Relaxed surfaces of InSc2Ru2 (P4/mbm)

Miller indices refer to the conventional cell with roughly a = 7.4 Å, c = 3.3 Å. A slab's termination, or an adsorbate's site, needn't be the most stable one. Unless it was free, the lattice is the bulk crystal's, which may come from another functional.

A (001) slab with N added as an adsorbate (6 In, 1 N, 12 Ru and 12 Sc atoms), relaxed in RPBE with the first 20 atoms held:
31
Lattice="7.4374 0 0 0 7.4374 0 0 0 23.441" pbc="T T F"
In 0 0 6.053
In 3.719 3.719 6.053
Ru 4.665 0.947 6.263
Ru 0.947 2.772 6.263
Ru 6.491 4.665 6.263
Ru 2.772 6.491 6.263
Sc 2.531 1.188 7.835
Sc 6.25 2.531 7.835
Sc 1.188 4.906 7.835
Sc 4.906 6.25 7.835
In 0 0 9.616
Ru 4.811 1.093 9.616
Ru 1.093 2.626 9.616
In 3.719 3.719 9.616
Ru 6.345 4.811 9.616
Ru 2.626 6.345 9.616
Sc 2.586 1.133 11.325
Sc 6.304 2.586 11.325
Sc 1.133 4.852 11.325
Sc 4.852 6.304 11.325
Ru 1.072 2.647 12.899
Ru 4.782 1.133 13.12
In 3.74 3.762 13.099
Ru 6.354 4.802 13.112
Ru 2.585 6.374 13.12
In 7.394 7.416 13.099
Sc 4.791 6.365 14.541
Sc 2.43 1.289 14.68
Sc 6.399 2.594 14.703
Sc 1.125 4.758 14.703
N 0.988 2.73 15.162

A (001) slab with N added as an adsorbate (6 In, 1 N, 12 Ru and 12 Sc atoms), relaxed in RPBE with the first 20 atoms held:
31
Lattice="7.4374 0 0 0 7.4374 0 0 0 23.441" pbc="T T F"
In 0 0 6.053
In 3.719 3.719 6.053
Ru 4.665 0.947 6.263
Ru 0.947 2.772 6.263
Ru 6.491 4.665 6.263
Ru 2.772 6.491 6.263
Sc 2.531 1.188 7.835
Sc 6.25 2.531 7.835
Sc 1.188 4.906 7.835
Sc 4.906 6.25 7.835
In 0 0 9.616
Ru 4.811 1.093 9.616
Ru 1.093 2.626 9.616
In 3.719 3.719 9.616
Ru 6.345 4.811 9.616
Ru 2.626 6.345 9.616
Sc 2.586 1.133 11.325
Sc 6.304 2.586 11.325
Sc 1.133 4.852 11.325
Sc 4.852 6.304 11.325
In 0 0 12.653
Ru 4.595 1.298 13.119
Ru 1.299 2.843 13.119
Ru 6.137 4.594 13.119
Ru 2.844 6.137 13.12
In 3.719 3.717 14.092
Sc 2.088 0.78 14.609
Sc 6.658 2.088 14.611
Sc 0.78 5.348 14.61
Sc 5.35 6.657 14.611
N 0.001 7.436 15.063

A (001) slab (6 In, 12 Ru and 12 Sc atoms), relaxed in RPBE with the first 20 atoms held:
30
Lattice="7.4374 0 0 0 7.4374 0 0 0 23.441" pbc="T T F"
In 0 0 6.053
In 3.719 3.719 6.053
Ru 4.665 0.947 6.263
Ru 0.947 2.772 6.263
Ru 6.491 4.665 6.263
Ru 2.772 6.491 6.263
Sc 2.531 1.188 7.835
Sc 6.25 2.531 7.835
Sc 1.188 4.906 7.835
Sc 4.906 6.25 7.835
In 0 0 9.616
Ru 4.811 1.093 9.616
Ru 1.093 2.626 9.616
In 3.719 3.719 9.616
Ru 6.345 4.811 9.616
Ru 2.626 6.345 9.616
Sc 2.586 1.133 11.325
Sc 6.304 2.586 11.325
Sc 1.133 4.852 11.325
Sc 4.852 6.304 11.325
In 7.437 0 13.136
Ru 4.807 1.087 13.132
Ru 1.088 2.63 13.131
In 3.719 3.719 13.136
Ru 6.35 4.807 13.131
Ru 2.632 6.349 13.132
Sc 2.588 1.13 14.593
Sc 6.307 2.586 14.593
Sc 1.133 4.849 14.593
Sc 4.852 6.304 14.594

A (201) slab (6 In, 12 Ru and 12 Sc atoms), relaxed in RPBE with the first 10 atoms held:
30
Lattice="7.4374 0 0 0 10.0996 0 0 0 21.4102" pbc="T T F"
Ru 6.345 2.689 9.966
Ru 4.811 7.739 9.966
Sc 4.852 4.944 10.214
Sc 6.304 9.994 10.214
In 3.719 1.884 10.705
In 0 6.934 10.705
Sc 1.133 3.874 11.196
Sc 2.586 8.924 11.196
Ru 1.093 1.079 11.444
Ru 2.626 6.129 11.444
Sc 4.819 2.638 7.733
Sc 6.337 7.688 7.733
Ru 6.117 0.432 7.804
Ru 5.039 5.482 7.804
In 0.133 4.549 8.022
In 3.585 9.599 8.022
Sc 1.083 1.55 8.661
Sc 2.636 6.6 8.661
Ru 2.662 3.819 8.946
Ru 1.056 8.869 8.946
Ru 6.381 4.999 12.465
Ru 4.775 10.049 12.465
Sc 6.354 2.218 12.75
Sc 4.802 7.268 12.75
In 3.852 4.269 13.388
In 7.304 9.319 13.388
Ru 1.32 3.336 13.607
Ru 2.398 8.386 13.607
Sc 2.619 1.13 13.677
Sc 1.1 6.18 13.677

A (201) slab with N added as an adsorbate (6 In, 1 N, 12 Ru and 12 Sc atoms), relaxed in RPBE with the first 16 atoms held:
31
Lattice="7.4374 0 0 0 10.0996 0 0 0 21.4102" pbc="T T F"
Sc 4.819 2.638 6.483
Sc 6.337 7.688 6.483
Ru 6.117 0.432 6.554
Ru 5.039 5.482 6.554
In 0.133 4.549 6.772
In 3.585 9.599 6.772
Sc 1.083 1.55 7.411
Sc 2.636 6.6 7.411
Ru 2.662 3.819 7.696
Ru 1.056 8.869 7.696
Ru 6.345 2.689 8.716
Ru 4.811 7.739 8.716
Sc 4.852 4.944 8.964
Sc 6.304 9.994 8.964
In 3.719 1.884 9.455
In 0 6.934 9.455
Sc 2.551 9.022 9.715
Sc 1.204 3.981 9.809
Ru 1.045 1.174 10.271
Ru 2.648 6.271 10.331
Ru 6.33 5.053 11.194
Ru 4.614 0.02 11.415
Sc 6.343 2.348 11.461
Sc 4.769 7.347 11.499
In 7.175 9.479 12.079
In 3.84 4.382 12.19
Ru 2.223 8.555 12.22
Ru 1.278 3.615 12.286
Sc 2.474 1.351 12.469
Sc 0.856 6.141 12.511
N 3.761 9.271 12.866

A (201) slab with N added as an adsorbate (6 In, 1 N, 12 Ru and 12 Sc atoms), relaxed in RPBE with the first 16 atoms held:
31
Lattice="7.4374 0 0 0 10.0996 0 0 0 21.4102" pbc="T T F"
Sc 4.819 2.638 6.483
Sc 6.337 7.688 6.483
Ru 6.117 0.432 6.554
Ru 5.039 5.482 6.554
In 0.133 4.549 6.772
In 3.585 9.599 6.772
Sc 1.083 1.55 7.411
Sc 2.636 6.6 7.411
Ru 2.662 3.819 7.696
Ru 1.056 8.869 7.696
Ru 6.345 2.689 8.716
Ru 4.811 7.739 8.716
Sc 4.852 4.944 8.964
Sc 6.304 9.994 8.964
In 3.719 1.884 9.455
In 0 6.934 9.455
Sc 2.523 9.02 9.739
Sc 1.253 3.95 9.863
Ru 1.044 1.212 10.182
Ru 2.685 6.27 10.258
Ru 6.424 5.115 11.267
Ru 4.657 10.046 11.295
Sc 6.281 2.459 11.547
Sc 4.885 7.363 11.5
In 7.313 9.497 12.019
N 4.443 1.752 12.132
In 3.88 4.489 12.197
Ru 2.523 8.875 12.186
Sc 2.422 1.71 12.411
Ru 1.162 4.281 12.382
Sc 1.311 6.711 12.586

A (201) slab (6 In, 12 Ru and 12 Sc atoms), relaxed in RPBE with the first 16 atoms held:
30
Lattice="7.4374 0 0 0 10.0996 0 0 0 21.4102" pbc="T T F"
Sc 4.819 2.638 6.483
Sc 6.337 7.688 6.483
Ru 6.117 0.432 6.554
Ru 5.039 5.482 6.554
In 0.133 4.549 6.772
In 3.585 9.599 6.772
Sc 1.083 1.55 7.411
Sc 2.636 6.6 7.411
Ru 2.662 3.819 7.696
Ru 1.056 8.869 7.696
Ru 6.345 2.689 8.716
Ru 4.811 7.739 8.716
Sc 4.852 4.944 8.964
Sc 6.304 9.994 8.964
In 3.719 1.884 9.455
In 0 6.934 9.455
Sc 1.185 3.974 9.781
Sc 2.532 9.02 9.78
Ru 1.021 1.166 10.295
Ru 2.703 6.212 10.301
Ru 4.737 0.035 11.212
Ru 6.416 5.086 11.214
Sc 6.371 2.358 11.484
Sc 4.788 7.408 11.487
Ru 1.363 3.634 12.218
In 3.928 4.397 12.188
Ru 2.357 8.679 12.214
In 7.23 9.45 12.18
Sc 2.61 1.329 12.435
Sc 1.105 6.38 12.434

A (211) slab (16 In, 32 Ru and 32 Sc atoms), relaxed in RPBE with the first 38 atoms held:
80
Lattice="10.0996 0 0 4.6226 15.7029 0 0 0 24.4328" pbc="T T F"
Ru 5.427 3.863 10.675
Sc 11.663 7.742 10.662
Ru 7.739 11.714 10.675
Sc 13.974 15.593 10.662
Ru 6.556 0.008 10.884
Sc 2.633 3.904 10.922
Ru 8.868 7.859 10.884
Sc 4.944 11.756 10.922
In 9.672 5.135 11.025
In 11.984 12.986 11.025
Sc 6.613 6.366 11.127
Sc 8.924 14.217 11.127
Ru 10.477 2.411 11.166
Ru 12.788 10.262 11.166
Sc 7.682 2.528 11.388
Ru 3.818 6.407 11.375
Sc 9.994 10.38 11.388
Ru 6.129 14.258 11.375
In 4.623 1.612 12.216
In 6.934 9.464 12.216
Sc 1.563 0.696 13.045
Sc 3.874 8.548 13.045
Ru 7.739 4.669 13.058
Ru 10.05 12.521 13.058
Ru 8.868 0.814 13.267
Sc 4.944 4.71 13.306
Ru 11.179 8.666 13.267
Sc 7.255 12.562 13.306
In 1.884 5.941 13.408
In 4.195 13.793 13.408
Ru 2.689 3.217 13.549
Sc 8.924 7.172 13.51
Ru 5 11.068 13.549
Sc 11.235 15.023 13.51
Sc 9.994 3.334 13.771
Ru 6.129 7.213 13.758
Sc 12.305 11.186 13.771
Ru 8.441 15.065 13.758
In 9.931 0.007 7.499
Sc 9.419 7.021 8.331
Sc 11.612 14.802 8.334
In 7.39 4.322 8.485
In 9.638 12.205 8.45
Ru 3.17 3.131 8.559
Sc 10.462 3.145 8.633
Ru 5.414 10.987 8.585
Sc 12.756 10.989 8.616
Ru 6.857 7.034 8.654
Ru 9.076 14.917 8.655
Sc 4.314 5.496 8.798
Sc 6.602 13.375 8.785
Ru 8.174 1.647 8.874
Sc 5.394 1.79 8.989
Sc 7.688 9.636 9.01
Ru 10.428 9.646 8.993
Ru 13.899 13.468 9.037
Ru 11.568 5.545 9.174
In 2.323 0.783 9.727
In 4.634 8.605 9.707
In 6.922 2.471 14.726
In 9.234 10.293 14.706
Ru 10.088 5.531 15.258
Ru 1.128 1.43 15.439
Sc 3.868 1.44 15.423
Sc 6.163 9.286 15.444
Ru 12.379 13.311 15.396
Sc 7.243 5.58 15.635
Ru 3.382 9.429 15.558
Sc 9.578 13.404 15.648
Ru 6.142 0.089 15.848
Sc 8.9 0.087 15.817
Ru 4.699 4.042 15.779
Sc 11.194 7.931 15.799
Ru 7.104 11.862 15.778
In 4.167 6.754 15.948
Ru 8.387 7.945 15.874
In 6.541 14.574 15.983
Sc 2.137 4.055 16.101
Sc 4.568 11.977 16.099
In 11.725 11.069 16.934

A (211) slab with N added as an adsorbate (16 In, 1 N, 32 Ru and 32 Sc atoms), relaxed in RPBE with the first 55 atoms held:
81
Lattice="10.0996 0 0 4.6226 15.7029 0 0 0 24.4328" pbc="T T F"
In 9.931 0.007 6.249
Sc 9.419 7.021 7.081
Sc 11.612 14.802 7.084
In 7.39 4.322 7.235
In 9.638 12.205 7.2
Ru 3.17 3.131 7.309
Ru 5.414 10.987 7.335
Sc 10.462 3.145 7.383
Ru 6.857 7.034 7.404
Sc 12.756 10.989 7.366
Ru 9.076 14.917 7.405
Sc 4.314 5.496 7.548
Sc 6.602 13.375 7.535
Ru 8.174 1.647 7.624
Sc 5.394 1.79 7.739
Ru 10.428 9.646 7.743
Sc 7.688 9.636 7.76
Ru 13.899 13.468 7.787
Ru 11.568 5.545 7.924
In 2.323 0.783 8.477
In 4.634 8.605 8.457
Ru 5.427 3.863 9.425
Sc 11.663 7.742 9.412
Ru 7.739 11.714 9.425
Sc 13.974 15.593 9.412
Ru 6.556 0.008 9.634
Ru 8.868 7.859 9.634
Sc 2.633 3.904 9.672
Sc 4.944 11.756 9.672
In 9.672 5.135 9.775
In 11.984 12.986 9.775
Ru 10.477 2.411 9.916
Sc 6.613 6.366 9.877
Ru 12.788 10.262 9.916
Sc 8.924 14.217 9.877
Sc 7.682 2.528 10.138
Ru 3.818 6.407 10.125
Sc 9.994 10.38 10.138
Ru 6.129 14.258 10.125
In 4.623 1.612 10.966
In 6.934 9.464 10.966
Sc 1.563 0.696 11.795
Ru 7.739 4.669 11.808
Sc 3.874 8.548 11.795
Ru 10.05 12.521 11.808
Ru 8.868 0.814 12.017
Ru 11.179 8.666 12.017
Sc 4.944 4.71 12.056
Sc 7.255 12.562 12.056
In 1.884 5.941 12.158
In 4.195 13.793 12.158
Ru 2.689 3.217 12.299
Sc 8.924 7.172 12.26
Ru 5 11.068 12.299
Sc 11.235 15.023 12.26
Sc 9.999 3.37 12.482
Ru 6.18 7.253 12.522
Sc 12.304 11.195 12.505
Ru 8.495 15.062 12.481
In 6.943 2.429 13.438
In 9.232 10.249 13.53
Ru 12.342 13.296 14.143
Sc 3.803 1.441 14.165
Sc 6.214 9.328 14.173
Ru 3.464 9.482 14.313
Ru 0.822 1.738 14.383
Ru 9.694 5.272 14.407
Sc 7.03 5.498 14.41
Sc 9.553 13.409 14.421
Ru 4.792 3.949 14.539
Sc 11.279 7.987 14.496
Ru 7.11 11.929 14.504
Sc 8.802 0 14.598
Ru 6.068 0.118 14.608
In 6.478 14.679 14.62
Sc 2.254 4.219 14.743
In 4.181 6.769 14.65
Ru 8.624 7.566 14.743
N 10.262 3.5 14.763
Sc 4.578 12.005 14.855
In 11.75 11.067 15.683

A (211) slab with N added as an adsorbate (16 In, 1 N, 32 Ru and 32 Sc atoms), relaxed in RPBE with the first 55 atoms held:
81
Lattice="10.0996 0 0 4.6226 15.7029 0 0 0 24.4328" pbc="T T F"
In 9.931 0.007 6.249
Sc 9.419 7.021 7.081
Sc 11.612 14.802 7.084
In 7.39 4.322 7.235
In 9.638 12.205 7.2
Ru 3.17 3.131 7.309
Ru 5.414 10.987 7.335
Sc 10.462 3.145 7.383
Ru 6.857 7.034 7.404
Sc 12.756 10.989 7.366
Ru 9.076 14.917 7.405
Sc 4.314 5.496 7.548
Sc 6.602 13.375 7.535
Ru 8.174 1.647 7.624
Sc 5.394 1.79 7.739
Ru 10.428 9.646 7.743
Sc 7.688 9.636 7.76
Ru 13.899 13.468 7.787
Ru 11.568 5.545 7.924
In 2.323 0.783 8.477
In 4.634 8.605 8.457
Ru 5.427 3.863 9.425
Sc 11.663 7.742 9.412
Ru 7.739 11.714 9.425
Sc 13.974 15.593 9.412
Ru 6.556 0.008 9.634
Ru 8.868 7.859 9.634
Sc 2.633 3.904 9.672
Sc 4.944 11.756 9.672
In 9.672 5.135 9.775
In 11.984 12.986 9.775
Ru 10.477 2.411 9.916
Sc 6.613 6.366 9.877
Ru 12.788 10.262 9.916
Sc 8.924 14.217 9.877
Sc 7.682 2.528 10.138
Ru 3.818 6.407 10.125
Sc 9.994 10.38 10.138
Ru 6.129 14.258 10.125
In 4.623 1.612 10.966
In 6.934 9.464 10.966
Sc 1.563 0.696 11.795
Ru 7.739 4.669 11.808
Sc 3.874 8.548 11.795
Ru 10.05 12.521 11.808
Ru 8.868 0.814 12.017
Ru 11.179 8.666 12.017
Sc 4.944 4.71 12.056
Sc 7.255 12.562 12.056
In 1.884 5.941 12.158
In 4.195 13.793 12.158
Ru 2.689 3.217 12.299
Sc 8.924 7.172 12.26
Ru 5 11.068 12.299
Sc 11.235 15.023 12.26
Sc 12.309 11.195 12.479
Ru 8.493 15.018 12.508
Sc 9.924 3.235 12.593
Ru 6.181 7.249 12.551
In 9.276 10.356 13.398
In 6.897 2.44 13.483
Sc 3.879 1.388 14.15
Ru 10.081 5.508 14.102
Ru 12.369 13.293 14.144
Ru 1.147 1.374 14.19
Sc 6.071 9.314 14.249
Ru 3.364 9.454 14.305
Sc 7.06 5.455 14.404
Sc 9.578 13.401 14.417
Ru 4.688 4.024 14.535
Sc 11.2 7.987 14.537
Ru 7.13 11.784 14.519
Ru 6.153 0.062 14.623
Sc 8.896 0.057 14.578
In 4.141 6.748 14.693
Ru 8.43 8.1 14.71
In 6.559 14.525 14.729
Sc 2.133 3.98 14.844
Sc 4.554 12.008 14.841
N 8.848 6.353 15.237
In 11.725 11.078 15.7

A (211) slab (16 In, 32 Ru and 32 Sc atoms), relaxed in RPBE with the first 55 atoms held:
80
Lattice="10.0996 0 0 4.6226 15.7029 0 0 0 24.4328" pbc="T T F"
In 9.931 0.007 6.249
Sc 9.419 7.021 7.081
Sc 11.612 14.802 7.084
In 7.39 4.322 7.235
In 9.638 12.205 7.2
Ru 3.17 3.131 7.309
Ru 5.414 10.987 7.335
Sc 10.462 3.145 7.383
Ru 6.857 7.034 7.404
Sc 12.756 10.989 7.366
Ru 9.076 14.917 7.405
Sc 4.314 5.496 7.548
Sc 6.602 13.375 7.535
Ru 8.174 1.647 7.624
Sc 5.394 1.79 7.739
Ru 10.428 9.646 7.743
Sc 7.688 9.636 7.76
Ru 13.899 13.468 7.787
Ru 11.568 5.545 7.924
In 2.323 0.783 8.477
In 4.634 8.605 8.457
Ru 5.427 3.863 9.425
Sc 11.663 7.742 9.412
Ru 7.739 11.714 9.425
Sc 13.974 15.593 9.412
Ru 6.556 0.008 9.634
Ru 8.868 7.859 9.634
Sc 2.633 3.904 9.672
Sc 4.944 11.756 9.672
In 9.672 5.135 9.775
In 11.984 12.986 9.775
Ru 10.477 2.411 9.916
Sc 6.613 6.366 9.877
Ru 12.788 10.262 9.916
Sc 8.924 14.217 9.877
Sc 7.682 2.528 10.138
Ru 3.818 6.407 10.125
Sc 9.994 10.38 10.138
Ru 6.129 14.258 10.125
In 4.623 1.612 10.966
In 6.934 9.464 10.966
Sc 1.563 0.696 11.795
Ru 7.739 4.669 11.808
Sc 3.874 8.548 11.795
Ru 10.05 12.521 11.808
Ru 8.868 0.814 12.017
Ru 11.179 8.666 12.017
Sc 4.944 4.71 12.056
Sc 7.255 12.562 12.056
In 1.884 5.941 12.158
In 4.195 13.793 12.158
Ru 2.689 3.217 12.299
Sc 8.924 7.172 12.26
Ru 5 11.068 12.299
Sc 11.235 15.023 12.26
Ru 6.157 7.209 12.53
Sc 12.297 11.181 12.487
Ru 8.489 15.032 12.513
Sc 9.944 3.302 12.58
In 6.908 2.462 13.48
In 9.233 10.284 13.454
Ru 10.095 5.531 14.008
Ru 12.38 13.293 14.139
Ru 1.137 1.42 14.19
Sc 3.873 1.434 14.161
Sc 6.168 9.288 14.196
Ru 3.382 9.431 14.299
Sc 7.254 5.57 14.397
Sc 9.59 13.392 14.408
Ru 4.711 4.044 14.523
Ru 7.11 11.856 14.523
Ru 6.154 0.077 14.609
Sc 8.897 0.069 14.568
Ru 8.396 7.934 14.635
Sc 11.201 7.923 14.552
In 4.176 6.756 14.7
In 6.554 14.567 14.732
Sc 4.57 11.973 14.847
Sc 2.149 4.049 14.853
In 11.722 11.055 15.677
